Relaxed structures from a DFT study of the ligand transfer F* + HCl → Cl* + HF, which hands Cl to a top Zr atom (originally bonded to 6 F) on β-ZrF4(100)

They can include metastable forms and reference structures, such as a clean host or a free molecule. Learned potentials proposed many of the starting structures, and made any amorphous part.

A slab (ClF128HZr32), relaxed in r2SCAN+rVV10 with the first 54 atoms held:
162
Lattice="12.5928 0 0 3.1541 12.1914 0 0 0 30" pbc="T T F"
F 8.293 0.229 6.014
F 3.203 1.425 6
F 3.574 6.325 6.014
F 11.076 7.521 6
F 10.513 4.226 6.604
F 6.764 6.041 6.618
F 5.794 10.322 6.604
F 14.638 12.137 6.618
F 1.495 4.386 6.896
F 9.369 10.482 6.896
F 5.878 0.895 7.079
F 13.751 6.991 7.079
F 4.005 3.724 7.285
F 11.879 9.819 7.285
Zr 4.113 1.719 7.613
Zr 2.83 5.574 7.57
Zr 11.987 7.815 7.613
Zr 10.704 11.67 7.57
F 10.845 2.102 8.087
F 6.126 8.197 8.088
F 8.74 5.354 8.188
F 4.021 11.45 8.188
F 11.486 5.972 8.32
F 6.767 12.068 8.32
F 4.787 5.819 8.4
F 12.66 11.915 8.4
Zr 11.532 0.152 8.48
Zr 10.416 4.125 8.471
Zr 6.812 6.248 8.48
Zr 5.697 10.221 8.471
F 7.436 0.999 9.049
F 2.662 2.151 9
F 2.717 7.094 9.049
F 10.536 8.247 9.001
F 0.376 1.393 9.327
F 5.309 2.244 9.284
F 8.855 3.015 9.265
F 12.305 3.808 9.312
F 6.688 4.335 9.289
F 8.249 7.488 9.327
F 13.182 8.34 9.285
F 4.135 9.111 9.265
F 7.586 9.904 9.312
F 14.561 10.431 9.289
F 2.225 4.56 9.396
F 10.1 10.656 9.396
F 10.72 0.757 10.428
Zr 7.088 2.545 10.386
Zr 1.327 2.974 10.4
F 10.132 5.055 10.414
F 6.001 6.853 10.428
Zr 2.369 8.641 10.386
Zr 9.201 9.069 10.4
F 5.413 11.15 10.414
F 1.832 1.196 11.446
F 14.087 7.047 11.439
F 9.702 7.285 11.448
F 6.206 0.961 11.453
F 8.64 1.644 11.492
F 3.097 3.345 11.493
F 8.028 4.053 11.465
F 13.399 4.641 11.546
F 3.923 7.74 11.486
F 10.964 9.428 11.493
F 3.311 10.152 11.459
F 8.662 10.743 11.531
F 12.279 2.462 11.564
F 5.623 3.475 11.557
F 7.561 8.556 11.562
F 13.5 9.575 11.556
Zr 9.382 5.389 12.345
Zr 4.66 11.488 12.344
F 12.21 0.099 12.362
Zr 10.608 1.464 12.367
F 10.288 3.485 12.393
F 7.494 6.192 12.368
Zr 5.887 7.563 12.367
F 5.574 9.588 12.389
F 12.962 11.784 12.747
F 5.098 5.684 12.755
F 11.39 5.683 12.77
F 6.667 11.787 12.772
F 2.696 5.19 13.139
F 12.477 7.884 13.135
F 10.557 11.262 13.104
F 4.616 1.791 13.186
Zr 4.301 3.818 13.173
Zr 13.404 5.995 13.157
Zr 12.174 9.913 13.172
Zr 8.677 12.073 13.159
F 1.499 0.662 13.96
F 6.917 1.226 13.991
F 9.296 1.783 13.985
F 2.647 2.857 14.022
F 13.073 4.066 14.045
F 8.625 4.328 14.037
F 9.385 6.748 13.963
F 2.178 7.37 13.974
F 4.573 7.889 13.969
F 8.374 10.125 14.023
F 3.892 10.434 14.017
F 11.805 1.864 14.084
F 6.241 3.642 14.062
F 7.085 7.963 14.075
F 10.552 8.925 14.065
F 14.08 9.754 14.086
F 4.865 0.154 15.1
Zr 0.977 2.325 15.137
Zr 7.809 2.707 15.114
F 4.187 4.6 15.11
F 12.73 6.311 15.097
Zr 8.85 8.398 15.137
Zr 3.106 8.831 15.133
F 12.009 10.734 15.089
F 9.621 3.172 16.105
F 4.886 9.262 16.103
F 2.64 1.491 16.186
F 6.046 2.198 16.186
F 1.893 3.917 16.243
F 8.059 6.752 16.192
F 3.514 7.03 16.188
F 10.467 7.533 16.245
F 13.945 8.322 16.234
F 0.277 0.685 16.257
F 8.262 0.973 16.262
F 9.753 9.979 16.254
F 12.183 3.054 16.473
F 7.448 9.144 16.472
F 2.69 10.352 16.507
F 7.416 4.192 16.551
Zr 4.489 1.108 17.046
Zr 12.377 7.228 17.042
Zr 11.218 11.223 17.049
Zr 3.352 5.137 17.053
F 11.496 5.346 17.138
F 5.413 5.699 17.216
F 6.691 11.468 17.17
F 13.278 11.613 17.177
F 11.946 9.272 17.348
F 4.109 3.202 17.35
F 14.095 6.071 17.426
F 9.364 12.145 17.399
Zr 10.633 3.586 17.881
Zr 7.326 5.739 17.914
Zr 15.186 11.881 17.916
Zr 5.993 9.57 17.951
F 11.101 1.514 18.126
F 9.3 5.327 18.191
F 4.444 11.014 18.226
F 7.059 7.649 18.464
F 4.594 8.419 18.568
F 9.065 2.916 18.743
F 4.363 1.128 18.918
F 3.447 5.193 18.924
F 12.162 7.183 18.908
F 11.317 11.31 18.919
F 11.927 3.709 19.34
Cl 1.132 1.403 19.38
H 12.951 2.476 19.49
F 6.856 4.923 19.534
F 6.845 10.139 19.532
F 14.635 11.137 19.548

A slab (ClF128HZr32), relaxed in r2SCAN+rVV10 with the first 54 atoms held:
162
Lattice="12.5928 0 0 3.1541 12.1914 0 0 0 30" pbc="T T F"
F 8.293 0.229 6.014
F 3.203 1.425 6
F 3.574 6.325 6.014
F 11.076 7.521 6
F 10.513 4.226 6.604
F 6.764 6.041 6.618
F 5.794 10.322 6.604
F 14.638 12.137 6.618
F 1.495 4.386 6.896
F 9.369 10.482 6.896
F 5.878 0.895 7.079
F 13.751 6.991 7.079
F 4.005 3.724 7.285
F 11.879 9.819 7.285
Zr 4.113 1.719 7.613
Zr 2.83 5.574 7.57
Zr 11.987 7.815 7.613
Zr 10.704 11.67 7.57
F 10.845 2.102 8.087
F 6.126 8.197 8.088
F 8.74 5.354 8.188
F 4.021 11.45 8.188
F 11.486 5.972 8.32
F 6.767 12.068 8.32
F 4.787 5.819 8.4
F 12.66 11.915 8.4
Zr 11.532 0.152 8.48
Zr 10.416 4.125 8.471
Zr 6.812 6.248 8.48
Zr 5.697 10.221 8.471
F 7.436 0.999 9.049
F 2.662 2.151 9
F 2.717 7.094 9.049
F 10.536 8.247 9.001
F 0.376 1.393 9.327
F 5.309 2.244 9.284
F 8.855 3.015 9.265
F 12.305 3.808 9.312
F 6.688 4.335 9.289
F 8.249 7.488 9.327
F 13.182 8.34 9.285
F 4.135 9.111 9.265
F 7.586 9.904 9.312
F 14.561 10.431 9.289
F 2.225 4.56 9.396
F 10.1 10.656 9.396
F 10.72 0.757 10.428
Zr 7.088 2.545 10.386
Zr 1.327 2.974 10.4
F 10.132 5.055 10.414
F 6.001 6.853 10.428
Zr 2.369 8.641 10.386
Zr 9.201 9.069 10.4
F 5.413 11.15 10.414
F 6.211 0.957 11.447
F 14.068 7.048 11.431
F 9.712 7.287 11.448
F 1.833 1.194 11.46
F 8.643 1.647 11.487
F 3.093 3.349 11.493
F 8.031 4.056 11.452
F 13.395 4.639 11.543
F 3.914 7.73 11.493
F 10.966 9.443 11.485
F 13.489 9.571 11.54
F 3.308 10.145 11.473
F 8.665 10.744 11.538
F 12.285 2.456 11.572
F 5.625 3.476 11.561
F 7.573 8.548 11.567
Zr 9.381 5.388 12.337
Zr 4.664 11.485 12.35
F 12.211 0.089 12.372
Zr 10.612 1.463 12.367
F 10.295 3.485 12.393
F 7.491 6.19 12.361
Zr 5.883 7.559 12.367
F 5.58 9.577 12.35
F 12.957 11.784 12.732
F 5.089 5.684 12.767
F 11.388 5.685 12.777
F 6.66 11.78 12.794
F 2.69 5.184 13.15
F 10.562 11.276 13.127
F 4.601 1.786 13.158
Zr 4.295 3.813 13.178
Zr 13.402 5.992 13.156
F 12.472 7.889 13.164
Zr 12.178 9.917 13.163
Zr 8.68 12.084 13.157
F 2.185 7.393 13.921
F 1.477 0.645 13.998
F 6.906 1.248 13.983
F 9.292 1.773 13.967
F 2.639 2.842 14.031
F 13.073 4.043 14.036
F 8.602 4.327 14.002
F 9.374 6.739 13.96
F 4.595 7.901 13.994
F 10.514 8.94 14.002
F 14.111 9.776 14.021
F 8.352 10.155 14.03
F 3.981 10.404 14.036
F 11.798 1.833 14.11
F 6.22 3.637 14.074
F 7.092 7.966 14.068
F 4.877 0.204 15.104
Zr 7.828 2.713 15.113
F 4.164 4.572 15.118
F 12.788 6.286 15.103
Zr 8.86 8.409 15.103
Zr 3.076 8.835 15.117
F 12.033 10.677 15.106
Zr 0.963 2.321 15.155
F 9.603 3.199 16.05
F 8.267 0.934 16.228
F 2.668 1.497 16.198
F 6.087 2.233 16.232
F 8.083 6.819 16.226
F 3.432 6.99 16.15
F 10.495 7.555 16.171
F 13.912 8.345 16.196
F 9.733 9.99 16.235
F 1.887 3.899 16.267
F 4.807 9.069 16.307
F 2.71 10.444 16.328
F 0.323 0.71 16.41
F 12.172 3.085 16.45
F 7.425 9.188 16.425
F 7.408 4.256 16.498
Zr 4.517 1.16 17.042
Zr 3.333 5.138 17.051
F 11.444 5.361 17.089
F 5.389 5.703 17.144
Zr 12.364 7.216 17.051
Zr 11.2 11.206 17.062
F 6.761 11.458 17.124
F 13.23 11.585 17.31
F 4.124 3.224 17.395
F 11.9 9.254 17.357
F 9.358 12.165 17.405
F 14.072 6.069 17.459
Zr 10.617 3.583 17.905
Zr 7.298 5.753 17.881
Zr 6.066 9.683 17.906
F 11.069 1.535 18.046
Zr 15.167 11.863 17.97
F 4.527 11.044 18.095
F 9.249 5.371 18.206
F 6.809 7.68 18.36
F 8.947 2.92 18.596
F 4.285 1.098 18.901
F 3.502 5.319 18.913
F 12.098 7.166 18.907
F 11.216 11.246 18.939
F 4.534 8.643 19.001
H 3.546 9.037 19.123
Cl 14.61 9.654 19.181
F 11.672 3.888 19.435
F 6.785 5.026 19.529
F 7.002 10.11 19.475
F 12.548 0.278 19.669
